Relaxed surfaces of Ti3NC4W2 (P63mc)

Miller indices refer to the conventional cell with roughly a = 3.0 Å, c = 25.7 Å. A slab's termination, or an adsorbate's site, needn't be the most stable one. Unless it was free, the lattice is the bulk crystal's, which may come from another functional.

A (10-10) slab with N added as an adsorbate (C48N13Ti36W24), relaxed in RPBE with the first 98 atoms held:
121
Lattice="6.0432 0 0 0 25.9925 0 0 0 26.9517" pbc="T T F"
W 0 18.075 6.447
W 3.022 18.075 6.447
W 0 20.904 6.451
W 3.022 20.904 6.451
C 1.511 16.754 7.019
C 4.532 16.754 7.019
C 1.511 22.219 7.024
C 4.532 22.219 7.024
C 1.511 19.489 7.209
C 4.532 19.489 7.209
Ti 0 15.597 8.02
Ti 3.022 15.597 8.02
Ti 0 23.422 8.017
Ti 3.022 23.422 8.017
N 1.511 14.303 8.741
N 4.532 14.303 8.741
C 1.511 24.745 8.735
C 4.532 24.745 8.735
W 1.511 18.085 8.888
W 4.532 18.085 8.888
W 1.511 20.906 8.884
W 4.532 20.906 8.884
Ti 0 13.112 9.693
Ti 3.022 13.112 9.693
C 0 16.795 9.727
C 3.022 16.795 9.727
C 0 19.494 9.737
C 3.022 19.494 9.737
C 0 22.189 9.73
C 3.022 22.189 9.73
Ti 0 25.889 9.69
Ti 3.022 25.889 9.69
C 1.511 11.779 10.348
C 4.532 11.779 10.348
N 1.511 1.233 10.452
N 4.532 1.233 10.452
Ti 1.511 15.553 10.562
Ti 4.532 15.553 10.562
Ti 1.511 23.447 10.584
Ti 4.532 23.447 10.584
Ti 0 10.543 11.299
Ti 3.022 10.543 11.299
Ti 0 2.415 11.375
Ti 3.022 2.415 11.375
N 0 14.269 11.383
N 3.022 14.269 11.383
C 0 24.727 11.411
C 3.022 24.727 11.411
W 0 18.071 11.507
W 3.022 18.071 11.507
W 0 20.922 11.508
W 3.022 20.922 11.508
C 1.511 3.762 12.039
C 4.532 3.762 12.039
C 1.511 9.196 12.021
C 4.532 9.196 12.021
C 1.511 19.481 12.063
C 4.532 19.481 12.063
Ti 1.511 12.966 12.215
Ti 4.532 12.966 12.215
Ti 1.511 25.963 12.237
Ti 4.532 25.963 12.237
C 1.511 6.485 12.389
C 4.532 6.485 12.389
C 1.511 16.758 12.413
C 4.532 16.758 12.413
C 1.511 22.193 12.431
C 4.532 22.193 12.431
W 0 5.075 12.944
W 3.022 5.075 12.944
W 0 7.926 12.944
W 3.022 7.926 12.944
C 0 11.731 13.041
C 3.022 11.731 13.041
N 0 1.272 13.069
N 3.022 1.272 13.069
Ti 0 15.411 13.076
Ti 3.022 15.411 13.076
Ti 0 23.539 13.153
Ti 3.022 23.539 13.153
Ti 1.511 2.556 13.89
Ti 4.532 2.556 13.89
Ti 1.511 10.451 13.867
Ti 4.532 10.451 13.867
N 1.511 14.23 14
N 4.532 14.23 14
C 1.511 24.775 14.104
C 4.532 24.775 14.104
C 0 3.799 14.724
C 3.022 3.799 14.724
C 0 6.498 14.714
C 3.022 6.498 14.714
C 0 9.193 14.722
C 3.022 9.193 14.722
Ti 0 0.115 14.759
Ti 3.022 0.115 14.759
Ti 0 12.892 14.761
Ti 3.022 12.892 14.761
W 1.5 5.086 15.549
W 4.543 5.086 15.549
W 1.5 7.913 15.556
W 4.543 7.913 15.556
N 1.516 1.31 15.708
N 4.527 1.31 15.708
C 1.513 11.744 15.717
C 4.53 11.744 15.717
Ti 0 2.612 16.45
Ti 3.022 2.607 16.431
Ti 0 10.419 16.448
Ti 3.022 10.418 16.433
C 1.508 6.493 17.18
C 4.535 6.493 17.18
C 1.495 3.767 17.44
C 4.548 3.767 17.44
C 1.497 9.211 17.441
C 4.546 9.211 17.441
W 3.022 5.094 17.958
W 3.022 7.892 17.96
W 0 5.15 18.104
W 0 7.853 18.087
N 0 6.474 19.509

A (10-10) slab with N added as an adsorbate (C48N13Ti36W24), relaxed in RPBE with the first 98 atoms held:
121
Lattice="6.0432 0 0 0 25.9925 0 0 0 26.9517" pbc="T T F"
W 0 18.075 6.447
W 3.022 18.075 6.447
W 0 20.904 6.451
W 3.022 20.904 6.451
C 1.511 16.754 7.019
C 4.532 16.754 7.019
C 1.511 22.219 7.024
C 4.532 22.219 7.024
C 1.511 19.489 7.209
C 4.532 19.489 7.209
Ti 0 15.597 8.02
Ti 3.022 15.597 8.02
Ti 0 23.422 8.017
Ti 3.022 23.422 8.017
N 1.511 14.303 8.741
N 4.532 14.303 8.741
C 1.511 24.745 8.735
C 4.532 24.745 8.735
W 1.511 18.085 8.888
W 4.532 18.085 8.888
W 1.511 20.906 8.884
W 4.532 20.906 8.884
Ti 0 13.112 9.693
Ti 3.022 13.112 9.693
C 0 16.795 9.727
C 3.022 16.795 9.727
C 0 19.494 9.737
C 3.022 19.494 9.737
C 0 22.189 9.73
C 3.022 22.189 9.73
Ti 0 25.889 9.69
Ti 3.022 25.889 9.69
C 1.511 11.779 10.348
C 4.532 11.779 10.348
N 1.511 1.233 10.452
N 4.532 1.233 10.452
Ti 1.511 15.553 10.562
Ti 4.532 15.553 10.562
Ti 1.511 23.447 10.584
Ti 4.532 23.447 10.584
Ti 0 10.543 11.299
Ti 3.022 10.543 11.299
Ti 0 2.415 11.375
Ti 3.022 2.415 11.375
N 0 14.269 11.383
N 3.022 14.269 11.383
C 0 24.727 11.411
C 3.022 24.727 11.411
W 0 18.071 11.507
W 3.022 18.071 11.507
W 0 20.922 11.508
W 3.022 20.922 11.508
C 1.511 3.762 12.039
C 4.532 3.762 12.039
C 1.511 9.196 12.021
C 4.532 9.196 12.021
C 1.511 19.481 12.063
C 4.532 19.481 12.063
Ti 1.511 12.966 12.215
Ti 4.532 12.966 12.215
Ti 1.511 25.963 12.237
Ti 4.532 25.963 12.237
C 1.511 6.485 12.389
C 4.532 6.485 12.389
C 1.511 16.758 12.413
C 4.532 16.758 12.413
C 1.511 22.193 12.431
C 4.532 22.193 12.431
W 0 5.075 12.944
W 3.022 5.075 12.944
W 0 7.926 12.944
W 3.022 7.926 12.944
C 0 11.731 13.041
C 3.022 11.731 13.041
N 0 1.272 13.069
N 3.022 1.272 13.069
Ti 0 15.411 13.076
Ti 3.022 15.411 13.076
Ti 0 23.539 13.153
Ti 3.022 23.539 13.153
Ti 1.511 2.556 13.89
Ti 4.532 2.556 13.89
Ti 1.511 10.451 13.867
Ti 4.532 10.451 13.867
N 1.511 14.23 14
N 4.532 14.23 14
C 1.511 24.775 14.104
C 4.532 24.775 14.104
C 0 3.799 14.724
C 3.022 3.799 14.724
C 0 6.498 14.714
C 3.022 6.498 14.714
C 0 9.193 14.722
C 3.022 9.193 14.722
Ti 0 0.115 14.759
Ti 3.022 0.115 14.759
Ti 0 12.892 14.761
Ti 3.022 12.892 14.761
W 1.511 5.112 15.581
W 4.532 5.093 15.562
W 1.511 7.92 15.57
W 4.532 7.928 15.562
N 1.511 1.319 15.696
N 4.532 1.318 15.737
C 1.511 11.754 15.717
C 4.532 11.754 15.716
Ti 3.038 2.58 16.409
Ti 6.027 2.58 16.409
Ti 0 10.436 16.433
Ti 3.021 10.436 16.433
C 1.511 6.501 17.232
C 4.532 6.533 17.262
C 4.532 3.757 17.415
C 1.511 9.235 17.417
C 4.532 9.243 17.427
C 1.511 3.605 17.615
W 3.073 5.104 18.024
W 5.992 5.104 18.024
W 3.024 7.928 18.005
W 6.041 7.928 18.005
N 1.511 4.15 18.934
